Relaxed surfaces of Sb4O4BrF3 (P21/m)

Miller indices refer to the conventional cell with roughly a = 10.7 Å, b = 4.1 Å, c = 11.1 Å, beta = 114.3°. A slab's termination, or an adsorbate's site, needn't be the most stable one. Unless it was free, the lattice is the bulk crystal's, which may come from another functional.

A (001) slab (4 Br, 12 F, 16 O and 16 Sb atoms), relaxed in r2SCAN+rVV10:
48
Lattice="4.0886 0 0 0 10.6822 0 0 0 32.2979" pbc="T T F"
Br 3.066 4.615 7.138
Sb 3.066 1.346 7.498
F 3.066 10.076 7.759
O 1.022 1.257 8.14
Sb 1.022 8.001 8.225
O 3.066 7.552 8.798
O 1.022 6.235 9.17
O 3.066 1.701 9.461
Sb 3.066 5.671 9.508
F 1.022 9.102 9.832
Sb 1.022 1.438 10.149
F 1.022 3.405 10.254
F 3.066 7.244 11.961
Sb 3.066 9.212 12.033
F 3.066 1.558 12.328
Sb 1.022 4.971 12.648
O 1.022 8.962 12.713
O 3.066 4.417 12.995
O 1.022 3.097 13.362
Sb 3.066 2.648 13.947
O 3.066 9.434 14.034
F 1.022 0.608 14.361
Sb 1.022 9.353 14.681
Br 1.022 5.978 15.062
Br 3.066 0.141 17.236
Sb 3.066 7.449 17.617
F 3.066 5.511 17.937
O 1.022 7.368 18.264
Sb 1.022 3.471 18.351
O 3.066 3.022 18.936
O 1.022 1.702 19.303
Sb 3.066 1.148 19.65
O 3.066 7.839 19.585
F 1.022 4.561 19.969
Sb 1.022 7.589 20.265
F 1.022 9.557 20.337
F 3.066 2.714 22.044
Sb 3.066 4.681 22.149
F 3.066 7.699 22.466
Sb 1.022 0.448 22.79
O 1.022 4.418 22.837
O 3.066 10.567 23.128
O 1.022 9.25 23.5
Sb 3.066 8.801 24.073
O 3.066 4.862 24.158
F 1.022 6.725 24.539
Sb 1.022 4.773 24.8
Br 1.022 1.504 25.16

A (001) slab (4 Br, 12 F, 16 O and 16 Sb atoms), relaxed in r2SCAN+rVV10:
48
Lattice="4.0886 0 0 0 10.6822 0 0 0 32.8116" pbc="T T F"
Sb 3.066 3.218 7.31
F 3.066 1.266 7.419
F 3.066 6.058 7.567
Sb 1.022 9.589 7.778
O 1.022 3.068 7.958
O 3.066 9.026 8.088
O 1.022 7.722 8.494
Sb 3.066 7.266 9.084
O 3.066 3.504 9.285
F 1.022 5.32 9.736
Sb 1.022 3.378 9.944
Br 1.022 10.627 10.158
Br 3.066 4.713 12.483
Sb 3.066 1.336 12.808
F 3.066 10.074 13.08
O 1.022 1.246 13.455
Sb 1.022 8.047 13.533
O 3.066 7.61 14.132
O 1.022 6.301 14.531
O 3.066 1.695 14.782
Sb 3.066 5.753 14.879
F 1.022 9.166 15.128
Sb 1.022 1.441 15.46
F 1.022 3.415 15.559
F 3.066 7.267 17.253
Sb 3.066 9.241 17.352
F 3.066 1.516 17.683
Sb 1.022 4.93 17.932
O 1.022 8.987 18.03
O 3.066 4.382 18.281
O 1.022 3.072 18.68
Sb 3.066 2.635 19.279
O 3.066 9.436 19.356
F 1.022 0.608 19.731
Sb 1.022 9.346 20.004
Br 1.022 5.97 20.329
Br 3.066 0.055 22.653
Sb 3.066 7.304 22.868
F 3.066 5.363 23.076
O 1.022 7.178 23.526
Sb 1.022 3.416 23.728
O 3.066 2.96 24.318
O 1.022 1.657 24.723
O 3.066 7.614 24.853
Sb 3.066 1.093 25.034
F 1.022 4.625 25.245
F 1.022 9.416 25.392
Sb 1.022 7.464 25.502

A (10-1) slab (4 Br, 12 F, 16 O and 16 Sb atoms), relaxed in r2SCAN+rVV10:
48
Lattice="4.0886 0 0 0 11.8084 0 0 0 30.2949" pbc="T T F"
Sb 3.066 3.807 7.131
Br 3.066 6.421 7.347
F 3.066 1.132 7.368
Sb 1.022 9.527 7.594
O 1.022 3.817 7.771
O 3.066 10.004 8.041
O 1.022 11.349 8.408
Sb 3.066 11.803 8.968
O 3.066 3.57 9.115
F 1.022 8.618 9.317
Sb 1.022 3.857 9.783
F 1.022 1.92 9.985
F 3.066 9.91 11.226
Sb 3.066 7.966 11.341
F 3.066 3.149 11.776
O 1.022 8.249 12.022
Sb 1.022 0.058 12.326
O 3.066 0.505 12.896
O 1.022 1.876 13.184
O 3.066 7.898 13.349
Sb 3.066 2.391 13.586
Br 1.022 5.328 13.643
Sb 1.022 7.916 14
F 1.022 10.757 13.961
F 3.066 7.324 16.334
Sb 3.066 10.166 16.294
Br 3.066 0.945 16.652
Sb 1.022 3.882 16.709
O 1.022 10.183 16.946
O 3.066 4.397 17.111
O 1.022 5.768 17.399
Sb 3.066 6.215 17.969
O 3.066 9.832 18.273
F 1.022 3.124 18.519
Sb 1.022 10.115 18.954
F 1.022 8.171 19.068
F 3.066 4.353 20.31
Sb 3.066 2.416 20.512
F 3.066 9.464 20.978
O 1.022 2.703 21.18
Sb 1.022 6.278 21.327
O 3.066 6.732 21.887
O 1.022 8.078 22.254
O 3.066 2.456 22.523
Sb 3.066 8.554 22.701
F 1.022 5.141 22.927
Br 1.022 11.661 22.947
Sb 1.022 2.466 23.164

A (10-2) slab (4 Br, 12 F, 16 O and 16 Sb atoms), relaxed in r2SCAN+rVV10 with the first 18 atoms held:
48
Lattice="4.0886 0 0 0 19.603 0 0 0 27.292" pbc="T T F"
O 3.066 5.688 11.538
Sb 1.022 14.195 11.987
Sb 1.022 5.396 12.121
Sb 1.022 9.68 12.44
Sb 1.022 0.591 12.643
O 3.066 0.851 13.243
O 3.066 9.805 13.159
F 1.022 7.941 13.374
F 3.066 12.655 13.389
F 3.066 3.799 13.918
F 1.022 18.687 13.904
O 1.022 10.889 14.049
O 1.022 1.934 14.133
Sb 3.066 11.149 14.649
Sb 3.066 2.059 14.852
Sb 3.066 6.344 15.171
Sb 3.066 17.147 15.305
O 1.022 6.051 15.754
Sb 1.022 9.94 7.187
O 3.066 10.1 7.798
F 1.022 8.218 8.083
F 3.066 12.929 8.584
O 1.022 11.058 8.81
Sb 3.066 11.206 9.514
Sb 3.066 15.423 9.635
Sb 3.066 6.656 9.794
O 1.022 15.115 10.195
O 1.022 6.627 10.514
F 3.066 8.472 10.516
Br 1.022 3.285 10.626
Br 3.066 17.58 11.095
F 1.022 12.397 11.229
O 3.066 14.247 11.25
O 1.022 17.096 16.042
F 3.066 18.946 16.063
Br 1.022 13.763 16.197
Br 3.066 8.455 16.666
F 1.022 3.267 16.776
O 3.066 5.113 16.778
O 3.066 16.227 17.097
Sb 1.022 5.084 17.498
Sb 1.022 15.92 17.657
Sb 1.022 0.534 17.778
O 3.066 0.682 18.482
F 1.022 18.414 18.708
F 3.066 3.522 19.209
O 1.022 1.639 19.494
Sb 3.066 1.8 20.105

A (100) slab (4 Br, 12 F, 16 O and 16 Sb atoms), relaxed in r2SCAN+rVV10:
48
Lattice="4.0886 0 0 0 11.0823 0 0 0 38.1786" pbc="T T F"
Br 3.066 0.551 7.316
Sb 3.066 9.984 9.268
O 1.022 10.488 9.682
O 3.066 0.43 10.597
Sb 1.022 1.178 10.591
F 3.066 8.758 11.684
F 3.066 2.708 12.236
F 1.022 0.501 12.434
Sb 3.066 9.677 13.402
O 1.022 8.991 13.526
Sb 3.066 3.761 13.88
O 1.022 3.167 14.116
O 3.066 7.94 14.464
Sb 1.022 7.304 14.563
O 3.066 2.158 15.072
Sb 1.022 1.436 15.152
F 3.066 10.544 16.243
F 1.022 8.19 16.301
Br 3.066 5.442 16.765
F 1.022 2.2 16.976
Sb 3.066 9.535 17.908
O 1.022 10.25 18.065
Sb 3.066 3.756 18.757
O 3.066 0.077 19.092
O 1.022 4.322 19.087
Sb 1.022 0.643 19.422
O 3.066 5.231 20.113
Sb 1.022 5.946 20.271
F 3.066 2.198 21.202
Br 1.022 10.039 21.414
F 1.022 4.937 21.936
F 3.066 7.29 21.877
Sb 3.066 2.963 23.027
O 1.022 2.24 23.107
Sb 3.066 8.177 23.616
O 1.022 7.541 23.715
O 3.066 1.231 24.063
Sb 1.022 0.638 24.299
O 3.066 6.49 24.653
Sb 1.022 5.804 24.777
F 3.066 3.897 25.744
F 1.022 1.691 25.942
F 1.022 6.722 26.495
Sb 3.066 3.22 27.587
O 1.022 3.968 27.581
O 3.066 4.993 28.497
Sb 1.022 5.497 28.91
Br 1.022 3.847 30.863
